Relaxed structures from a DFT study of Cl2 adsorbed on amorphous SiO2 with 4.1 Si-CH3 per nm²

They can include metastable forms and reference structures, such as a clean host or a free molecule. Learned potentials proposed many of the starting structures, and made any amorphous part.

A slab (C6Cl2H24O54Si29), relaxed in r2SCAN+rVV10 with the first 34 atoms held:
115
Lattice="12.0481 0 0 -0.1842 12.0409 0 0 0 28" pbc="T T F"
H 6.495 8.504 5
H 1.397 2.37 5.221
H 5.891 4.253 5.189
H 11.44 11.547 5.236
O 0.269 11.591 5.618
O 0.771 2.226 5.933
O 8.161 3.645 6.092
H 10.633 4.226 6.212
Si 6.606 3.958 6.436
Si 6.571 8.685 6.449
Si 0.771 0.764 6.654
O 7.192 10.182 6.744
H 2.94 4.14 6.884
Si 9.444 3.98 7.027
O 5.941 2.668 7.147
O 7.549 7.546 7.092
O 5.076 8.57 7.086
O 2.237 0.405 7.21
O 6.488 5.182 7.481
O 9.145 0.083 7.704
O 11.695 0.874 7.784
O 9.067 5.368 7.81
O 3.884 10.753 7.875
O 9.703 2.679 7.951
Si 7.654 6.183 7.968
Si 7.948 10.878 8
Si 3.326 0.06 8.346
Si 10.2 1.178 8.301
Si 4.285 9.267 8.312
O 8.806 9.659 8.647
O 2.967 8.441 8.835
O 6.863 11.426 9.101
O 5.329 9.28 9.562
O 2.308 11.819 9.685
Si 2.992 4.302 8.336
O 2.972 5.895 8.489
O 4.469 1.166 8.659
Si 5.355 2.52 8.667
O 4.366 3.747 8.983
O 1.778 3.612 9.166
O 7.329 6.455 9.526
Si 2.844 7.033 9.598
O 6.511 2.626 9.818
O 10.334 1.084 9.9
Si 9.224 9.483 10.203
O 1.418 6.833 10.349
O 10.706 10.037 10.437
O 11.711 3.267 10.591
O 4.146 7.029 10.581
Si 1.283 3.335 10.687
O 9.043 7.972 10.716
Si 7.107 11.456 10.71
O 9.02 3.14 10.82
Si 10.442 2.328 10.935
Si 4.984 8.395 10.916
Si 7.573 2.409 11.026
Si 7.706 7.085 10.962
Si 2.024 0.318 11.13
O 7.925 0.841 11.061
O 8.205 10.356 11.093
O 1.978 1.952 11.22
O 0.334 11.861 11.348
O 6.427 7.957 11.513
O 1.662 4.601 11.664
Si 11.466 10.604 11.743
O 5.888 11.229 11.747
Si 1.173 6.157 11.811
O 3.983 9.244 11.86
O 8.063 5.981 12.064
O 0.359 9.364 12.181
O 2.787 11.646 12.238
O 10.732 1.76 12.407
O 7.063 2.72 12.543
O 11.724 6.198 12.452
O 1.955 7.198 12.809
Si 3.383 10.303 12.935
O 10.421 11.179 12.861
H 10.415 4.324 13.154
H 8.945 3.44 13.275
Si 1.169 8.552 13.325
Si 5.996 11.193 13.406
Si 10.325 0.636 13.501
Si 8.57 5.831 13.616
C 9.496 4.239 13.736
H 7.082 9.072 13.733
H 8.309 10.326 13.696
O 8.757 0.939 13.837
O 6.209 0.681 13.936
Si 7.369 1.809 13.898
O 2.276 9.576 13.874
O 4.562 10.677 13.947
Si 11.314 6.662 14.002
O 9.72 6.959 13.99
C 7.31 10.09 14.051
Cl 3.832 2.032 14.342
H 6.303 5.39 14.442
O 0.049 8.057 14.377
H 6.725 7.091 14.604
C 7.108 6.075 14.716
H 0.353 0.673 14.793
Cl 2.274 3.225 14.754
H 9.76 3.961 14.754
H 11.903 4.413 14.921
C 11.341 0.802 15.021
H 7.3 10.117 15.143
C 11.934 5.448 15.259
H 11.214 1.783 15.484
C 7.196 2.731 15.479
H 6.214 3.202 15.528
H 0.92 5.71 15.491
H 7.951 3.483 15.678
H 11.063 0.042 15.755
H 7.348 5.925 15.77
H 11.368 5.518 16.191
H 7.238 1.985 16.277

A slab (C6Cl2H24O54Si29), relaxed in r2SCAN+rVV10 with the first 34 atoms held:
115
Lattice="12.0481 0 0 -0.1842 12.0409 0 0 0 28" pbc="T T F"
H 6.495 8.504 5
H 1.397 2.37 5.221
H 5.891 4.253 5.189
H 11.44 11.547 5.236
O 0.269 11.591 5.618
O 0.771 2.226 5.933
O 8.161 3.645 6.092
H 10.633 4.226 6.212
Si 6.606 3.958 6.436
Si 6.571 8.685 6.449
Si 0.771 0.764 6.654
O 7.192 10.182 6.744
H 2.94 4.14 6.884
Si 9.444 3.98 7.027
O 5.941 2.668 7.147
O 7.549 7.546 7.092
O 5.076 8.57 7.086
O 2.237 0.405 7.21
O 6.488 5.182 7.481
O 9.145 0.083 7.704
O 11.695 0.874 7.784
O 9.067 5.368 7.81
O 3.884 10.753 7.875
O 9.703 2.679 7.951
Si 7.654 6.183 7.968
Si 7.948 10.878 8
Si 3.326 0.06 8.346
Si 10.2 1.178 8.301
Si 4.285 9.267 8.312
O 8.806 9.659 8.647
O 2.967 8.441 8.835
O 6.863 11.426 9.101
O 5.329 9.28 9.562
O 2.308 11.819 9.685
Si 2.994 4.306 8.334
O 2.982 5.899 8.487
O 4.469 1.165 8.658
Si 5.354 2.519 8.667
O 4.363 3.745 8.986
O 1.772 3.625 9.156
O 7.328 6.453 9.527
Si 2.844 7.034 9.598
O 6.504 2.623 9.825
O 10.329 1.085 9.901
Si 9.223 9.482 10.203
O 1.414 6.834 10.341
O 10.703 10.041 10.437
O 11.697 3.28 10.564
O 4.142 7.031 10.586
Si 1.268 3.343 10.672
O 9.04 7.971 10.716
Si 7.104 11.451 10.712
O 9.011 3.138 10.826
Si 10.438 2.335 10.928
Si 4.978 8.4 10.917
Si 7.569 2.4 11.03
Si 7.7 7.086 10.963
Si 2.024 0.323 11.128
O 7.923 0.835 11.066
O 8.204 10.353 11.093
O 1.958 1.957 11.197
O 0.339 11.853 11.349
O 6.42 7.959 11.512
O 1.641 4.604 11.658
Si 11.463 10.604 11.744
O 5.887 11.219 11.749
Si 1.163 6.164 11.804
O 3.967 9.257 11.846
O 8.056 5.987 12.072
O 0.344 9.357 12.183
O 2.794 11.675 12.249
O 10.753 1.774 12.397
O 11.715 6.211 12.443
O 7.052 2.709 12.549
O 1.951 7.199 12.803
Si 3.382 10.316 12.931
O 10.426 11.191 12.864
H 10.401 4.322 13.158
Cl 4.242 3.232 13.295
H 8.925 3.448 13.281
Si 1.166 8.553 13.323
Si 6.005 11.171 13.411
Si 10.347 0.654 13.497
Si 8.567 5.84 13.624
C 9.484 4.243 13.741
H 7.122 9.045 13.676
H 8.321 10.327 13.719
O 8.789 0.969 13.847
Si 7.372 1.792 13.911
O 2.268 9.588 13.862
O 4.567 10.66 13.946
O 6.249 0.643 13.955
Si 11.316 6.662 14.001
O 9.721 6.962 13.996
C 7.318 10.055 14.038
Cl 2.598 2.977 14.396
O 0.055 8.054 14.382
H 6.313 5.379 14.48
H 6.706 7.092 14.594
H 0.398 0.694 14.745
C 7.108 6.085 14.728
H 9.748 3.961 14.758
H 11.953 4.407 14.864
C 11.392 0.833 14.998
H 7.281 10.042 15.13
C 11.941 5.429 15.236
H 11.274 1.822 15.446
C 7.177 2.72 15.486
H 0.917 5.705 15.496
H 6.154 3.09 15.563
H 7.857 3.548 15.649
H 11.13 0.086 15.75
H 7.361 5.966 15.783
H 11.352 5.456 16.155
H 7.322 1.994 16.291

A slab (C6Cl2H24O54Si29), relaxed in r2SCAN+rVV10 with the first 34 atoms held:
115
Lattice="12.0481 0 0 -0.1842 12.0409 0 0 0 28" pbc="T T F"
H 6.495 8.504 5
H 1.397 2.37 5.221
H 5.891 4.253 5.189
H 11.44 11.547 5.236
O 0.269 11.591 5.618
O 0.771 2.226 5.933
O 8.161 3.645 6.092
H 10.633 4.226 6.212
Si 6.606 3.958 6.436
Si 6.571 8.685 6.449
Si 0.771 0.764 6.654
O 7.192 10.182 6.744
H 2.94 4.14 6.884
Si 9.444 3.98 7.027
O 5.941 2.668 7.147
O 7.549 7.546 7.092
O 5.076 8.57 7.086
O 2.237 0.405 7.21
O 6.488 5.182 7.481
O 9.145 0.083 7.704
O 11.695 0.874 7.784
O 9.067 5.368 7.81
O 3.884 10.753 7.875
O 9.703 2.679 7.951
Si 7.654 6.183 7.968
Si 7.948 10.878 8
Si 3.326 0.06 8.346
Si 10.2 1.178 8.301
Si 4.285 9.267 8.312
O 8.806 9.659 8.647
O 2.967 8.441 8.835
O 6.863 11.426 9.101
O 5.329 9.28 9.562
O 2.308 11.819 9.685
Si 2.994 4.306 8.333
O 2.985 5.9 8.486
O 4.469 1.164 8.659
Si 5.354 2.519 8.666
O 4.362 3.744 8.985
O 1.77 3.628 9.156
O 7.331 6.454 9.528
Si 2.848 7.033 9.598
O 6.507 2.625 9.818
O 10.332 1.084 9.901
Si 9.223 9.485 10.204
O 1.421 6.827 10.346
O 10.703 10.045 10.439
O 11.699 3.278 10.571
O 4.144 7.033 10.588
Si 1.269 3.342 10.672
O 9.042 7.975 10.716
Si 7.106 11.457 10.711
O 9.013 3.143 10.816
Si 10.436 2.336 10.928
Si 4.981 8.401 10.917
Si 7.568 2.409 11.028
Si 7.703 7.088 10.965
Si 2.024 0.323 11.127
O 7.922 0.842 11.064
O 8.204 10.358 11.093
O 1.959 1.955 11.196
O 0.343 11.849 11.36
O 6.423 7.962 11.514
O 1.65 4.596 11.663
O 5.887 11.224 11.747
Si 1.178 6.159 11.812
O 3.971 9.26 11.846
Si 11.457 10.605 11.751
O 8.062 5.996 12.078
O 0.332 9.353 12.195
O 2.802 11.686 12.25
O 10.739 1.773 12.399
O 7.059 2.725 12.542
O 11.735 6.206 12.459
O 1.966 7.208 12.801
Si 3.386 10.32 12.928
O 10.417 11.194 12.866
H 10.413 4.327 13.15
H 8.931 3.462 13.273
Si 1.17 8.555 13.326
Si 6.002 11.19 13.408
Si 10.328 0.657 13.5
Si 8.584 5.85 13.626
C 9.497 4.25 13.736
H 7.107 9.068 13.703
H 8.318 10.338 13.712
O 8.767 0.967 13.845
O 6.22 0.671 13.935
Si 7.359 1.811 13.899
Cl 3.741 2.779 13.943
O 2.269 9.596 13.858
O 4.567 10.67 13.946
Si 11.33 6.657 14.015
O 9.74 6.974 13.992
C 7.316 10.082 14.046
Cl 3.559 4.737 14.271
O 0.078 8.044 14.398
H 6.34 5.406 14.51
H 6.747 7.115 14.621
H 9.765 3.96 14.75
C 7.142 6.105 14.748
H 0.373 0.725 14.762
H 0.004 4.417 14.845
C 11.362 0.834 15.008
H 7.289 10.087 15.138
C 11.926 5.417 15.258
H 11.221 1.811 15.473
C 7.166 2.743 15.472
H 6.168 3.179 15.519
H 0.846 5.75 15.634
H 11.111 0.067 15.744
H 7.894 3.525 15.659
H 7.41 5.982 15.799
H 11.25 5.35 16.114
H 7.237 2.008 16.279

A slab (C6Cl2H24O54Si29), relaxed in r2SCAN+rVV10 with the first 34 atoms held:
115
Lattice="12.0481 0 0 -0.1842 12.0409 0 0 0 28" pbc="T T F"
H 6.495 8.504 5
H 1.397 2.37 5.221
H 5.891 4.253 5.189
H 11.44 11.547 5.236
O 0.269 11.591 5.618
O 0.771 2.226 5.933
O 8.161 3.645 6.092
H 10.633 4.226 6.212
Si 6.606 3.958 6.436
Si 6.571 8.685 6.449
Si 0.771 0.764 6.654
O 7.192 10.182 6.744
H 2.94 4.14 6.884
Si 9.444 3.98 7.027
O 5.941 2.668 7.147
O 7.549 7.546 7.092
O 5.076 8.57 7.086
O 2.237 0.405 7.21
O 6.488 5.182 7.481
O 9.145 0.083 7.704
O 11.695 0.874 7.784
O 9.067 5.368 7.81
O 3.884 10.753 7.875
O 9.703 2.679 7.951
Si 7.654 6.183 7.968
Si 7.948 10.878 8
Si 3.326 0.06 8.346
Si 10.2 1.178 8.301
Si 4.285 9.267 8.312
O 8.806 9.659 8.647
O 2.967 8.441 8.835
O 6.863 11.426 9.101
O 5.329 9.28 9.562
O 2.308 11.819 9.685
Si 3 4.312 8.333
O 3.01 5.906 8.472
O 4.47 1.162 8.658
Si 5.356 2.517 8.665
O 4.361 3.739 8.987
O 1.771 3.656 9.169
O 7.333 6.455 9.528
Si 2.856 7.029 9.593
O 6.512 2.622 9.813
O 10.337 1.091 9.901
Si 9.224 9.488 10.204
O 1.428 6.797 10.335
O 10.702 10.053 10.441
O 11.705 3.285 10.582
O 4.148 7.032 10.587
Si 1.275 3.345 10.68
O 9.046 7.976 10.715
Si 7.105 11.457 10.711
O 9.014 3.146 10.817
Si 10.438 2.341 10.93
Si 4.983 8.402 10.918
Si 7.57 2.408 11.025
Si 7.708 7.09 10.964
Si 2.026 0.321 11.13
O 7.925 0.841 11.064
O 8.203 10.357 11.093
O 1.969 1.956 11.187
O 0.341 11.858 11.363
O 6.426 7.962 11.513
O 1.665 4.586 11.698
O 5.884 11.222 11.743
Si 1.177 6.155 11.81
O 3.971 9.256 11.848
Si 11.454 10.615 11.755
O 8.07 5.996 12.073
O 0.326 9.361 12.201
O 2.799 11.674 12.248
O 10.737 1.782 12.403
O 11.727 6.199 12.443
O 7.051 2.725 12.535
O 1.958 7.208 12.793
Si 3.385 10.315 12.932
O 10.41 11.205 12.865
H 10.397 4.315 13.18
H 8.915 3.452 13.293
Si 1.165 8.553 13.326
Si 6 11.189 13.405
Si 10.325 0.667 13.505
Si 8.573 5.848 13.628
H 7.118 9.074 13.686
H 8.321 10.352 13.714
C 9.474 4.244 13.757
O 6.218 0.669 13.929
O 8.766 0.986 13.857
Si 7.348 1.814 13.895
O 2.268 9.589 13.861
O 4.57 10.659 13.946
Si 11.332 6.643 14.005
O 9.74 6.956 14.004
C 7.319 10.086 14.039
Cl 2.838 2.948 14.139
O 0.071 8.034 14.392
H 6.297 5.44 14.45
H 6.739 7.138 14.598
C 7.109 6.118 14.721
H 0.378 0.699 14.75
H 9.73 3.963 14.777
H -0.061 4.378 14.842
C 11.372 0.837 15.005
H 7.287 10.081 15.132
C -0.078 5.398 15.22
H 11.262 1.823 15.459
C 7.107 2.759 15.453
H 6.091 3.159 15.469
H 0.946 5.678 15.478
Cl 3.226 1.646 15.598
H 7.8 3.571 15.642
H 11.111 0.086 15.752
H 7.344 5.975 15.777
H 11.39 5.412 16.146
H 7.183 2.042 16.274

A slab (C6Cl2H24O54Si29), relaxed in r2SCAN+rVV10 with the first 34 atoms held:
115
Lattice="12.0481 0 0 -0.1842 12.0409 0 0 0 28" pbc="T T F"
H 6.495 8.504 5
H 1.397 2.37 5.221
H 5.891 4.253 5.189
H 11.44 11.547 5.236
O 0.269 11.591 5.618
O 0.771 2.226 5.933
O 8.161 3.645 6.092
H 10.633 4.226 6.212
Si 6.606 3.958 6.436
Si 6.571 8.685 6.449
Si 0.771 0.764 6.654
O 7.192 10.182 6.744
H 2.94 4.14 6.884
Si 9.444 3.98 7.027
O 5.941 2.668 7.147
O 7.549 7.546 7.092
O 5.076 8.57 7.086
O 2.237 0.405 7.21
O 6.488 5.182 7.481
O 9.145 0.083 7.704
O 11.695 0.874 7.784
O 9.067 5.368 7.81
O 3.884 10.753 7.875
O 9.703 2.679 7.951
Si 7.654 6.183 7.968
Si 7.948 10.878 8
Si 3.326 0.06 8.346
Si 10.2 1.178 8.301
Si 4.285 9.267 8.312
O 8.806 9.659 8.647
O 2.967 8.441 8.835
O 6.863 11.426 9.101
O 5.329 9.28 9.562
O 2.308 11.819 9.685
Si 2.996 4.308 8.333
O 2.995 5.901 8.482
O 4.469 1.164 8.659
Si 5.355 2.518 8.666
O 4.362 3.741 8.987
O 1.771 3.632 9.159
O 7.334 6.455 9.53
Si 2.854 7.031 9.598
O 6.511 2.624 9.814
O 10.338 1.092 9.902
Si 9.232 9.49 10.201
O 1.431 6.805 10.349
O 10.711 10.052 10.437
O 11.707 3.282 10.588
O 4.152 7.035 10.585
Si 1.279 3.345 10.677
O 9.049 7.978 10.712
Si 7.109 11.453 10.712
O 9.015 3.146 10.823
Si 10.439 2.339 10.935
Si 4.98 8.406 10.92
Si 7.57 2.407 11.026
Si 7.701 7.108 10.958
Si 2.028 0.32 11.129
O 7.924 0.84 11.061
O 8.215 10.36 11.09
O 1.967 1.954 11.198
O 0.349 11.848 11.374
O 6.428 7.977 11.51
O 1.684 4.585 11.676
O 5.895 11.208 11.749
Si 1.21 6.149 11.826
O 3.965 9.265 11.841
Si 11.454 10.607 11.759
O 8.065 6.014 12.078
O 0.311 9.348 12.213
O 2.814 11.692 12.248
O 10.732 1.78 12.41
O 7.047 2.724 12.533
O 11.77 6.169 12.486
O 1.982 7.225 12.79
Si 3.391 10.324 12.93
O 10.404 11.202 12.861
H 4.079 2.812 13.022
H 10.383 4.3 13.204
H 8.862 3.494 13.3
Si 1.179 8.557 13.33
Si 6.008 11.182 13.413
Si 10.311 0.659 13.506
Si 8.627 5.885 13.594
H 8.307 10.271 13.659
H 2.478 2.59 13.773
C 9.452 4.259 13.77
O 6.205 0.672 13.915
O 8.752 0.981 13.853
Si 7.338 1.816 13.9
H 7.05 9.053 13.881
O 2.264 9.615 13.855
O 4.571 10.663 13.948
C 3.521 2.828 13.954
Si 11.364 6.645 14.033
O 9.773 6.989 13.961
C 7.321 10.092 14.079
O 0.107 8.029 14.414
Cl 3.604 4.485 14.622
H 3.96 2.141 14.671
H 0.35 0.678 14.783
H 9.68 3.987 14.796
H 11.95 4.389 14.919
Cl 7.059 6.216 14.859
C 11.341 0.823 15.018
H 7.368 10.219 15.164
C 11.908 5.409 15.296
H 6.17 3.349 15.382
H 11.224 1.806 15.477
C 7.089 2.762 15.453
H 0.866 5.683 15.618
H 7.886 3.438 15.743
H 11.063 0.07 15.759
H 11.263 5.427 16.177
H 6.955 2.027 16.251

A slab (C6Cl2H24O54Si29), relaxed in r2SCAN+rVV10 with the first 34 atoms held:
115
Lattice="12.0481 0 0 -0.1842 12.0409 0 0 0 28" pbc="T T F"
H 6.495 8.504 5
H 1.397 2.37 5.221
H 5.891 4.253 5.189
H 11.44 11.547 5.236
O 0.269 11.591 5.618
O 0.771 2.226 5.933
O 8.161 3.645 6.092
H 10.633 4.226 6.212
Si 6.606 3.958 6.436
Si 6.571 8.685 6.449
Si 0.771 0.764 6.654
O 7.192 10.182 6.744
H 2.94 4.14 6.884
Si 9.444 3.98 7.027
O 5.941 2.668 7.147
O 7.549 7.546 7.092
O 5.076 8.57 7.086
O 2.237 0.405 7.21
O 6.488 5.182 7.481
O 9.145 0.083 7.704
O 11.695 0.874 7.784
O 9.067 5.368 7.81
O 3.884 10.753 7.875
O 9.703 2.679 7.951
Si 7.654 6.183 7.968
Si 7.948 10.878 8
Si 3.326 0.06 8.346
Si 10.2 1.178 8.301
Si 4.285 9.267 8.312
O 8.806 9.659 8.647
O 2.967 8.441 8.835
O 6.863 11.426 9.101
O 5.329 9.28 9.562
O 2.308 11.819 9.685
Si 2.963 4.266 8.341
O 2.829 5.852 8.536
O 4.452 1.179 8.654
Si 5.34 2.53 8.657
O 4.37 3.776 8.968
O 1.81 3.46 9.155
O 7.386 6.428 9.541
Si 2.948 7.026 9.608
O 6.489 2.618 9.802
O 10.309 1.088 9.91
Si 9.196 9.507 10.202
O 4.352 6.95 10.426
O 11.66 3.272 10.476
O 10.635 10.154 10.455
O 1.681 6.954 10.587
Si 1.222 3.236 10.652
O 9.116 7.98 10.69
Si 7.07 11.472 10.718
O 8.969 3.176 10.766
Si 10.387 2.378 10.9
Si 5.098 8.33 10.878
Si 7.54 2.436 11.018
Si 7.806 7.058 10.964
O 7.882 0.86 11.106
O 8.129 10.325 11.091
Si 1.98 0.181 11.165
O 1.808 1.82 11.253
O 6.531 7.934 11.507
O 1.592 4.513 11.612
O 0.389 11.562 11.562
O 5.824 11.257 11.727
Si 1.332 6.096 11.91
O 4.069 9.088 11.854
Si 11.207 10.595 11.903
O 8.221 6.002 12.095
O 2.824 11.512 12.206
O 11.856 6.518 12.285
O 10.678 1.926 12.411
O 7.01 2.841 12.5
O 11.547 9.199 12.638
O 10.167 11.412 12.842
Si 3.387 10.141 12.878
O 2.294 6.635 13.118
Si 11.357 7.729 13.276
H 10.717 4.588 13.387
Si 5.91 11.264 13.392
Si 10.208 0.851 13.532
H 3.17 3.63 13.454
Si 8.825 6.13 13.626
H 7.167 9.233 13.642
O 9.838 7.442 13.702
O 2.26 9.287 13.665
H 8.27 10.584 13.793
O 6.101 0.768 13.875
O 8.668 1.209 13.912
Si 7.212 1.948 13.875
H 9.278 3.714 13.873
O 4.515 10.618 13.921
C 9.832 4.636 14.022
C 7.276 10.237 14.053
Si 1.949 7.793 14.218
C 3.048 3.708 14.53
O 0.359 7.711 14.535
H 6.626 5.692 14.604
H 6.97 7.416 14.607
H 0.255 0.765 14.789
C 7.409 6.433 14.774
Cl 1.308 3.949 14.871
H 3.582 4.573 14.915
C 11.252 0.932 15.035
H 3.365 2.795 15.025
H 10.169 4.67 15.062
H 7.186 10.176 15.14
H 5.97 3.459 15.343
C 6.939 2.957 15.385
H 11.178 1.905 15.521
H 7.705 3.708 15.558
H 10.945 0.165 15.749
H 7.713 6.376 15.821
Cl 3.043 7.439 15.881
H 6.924 2.283 16.244
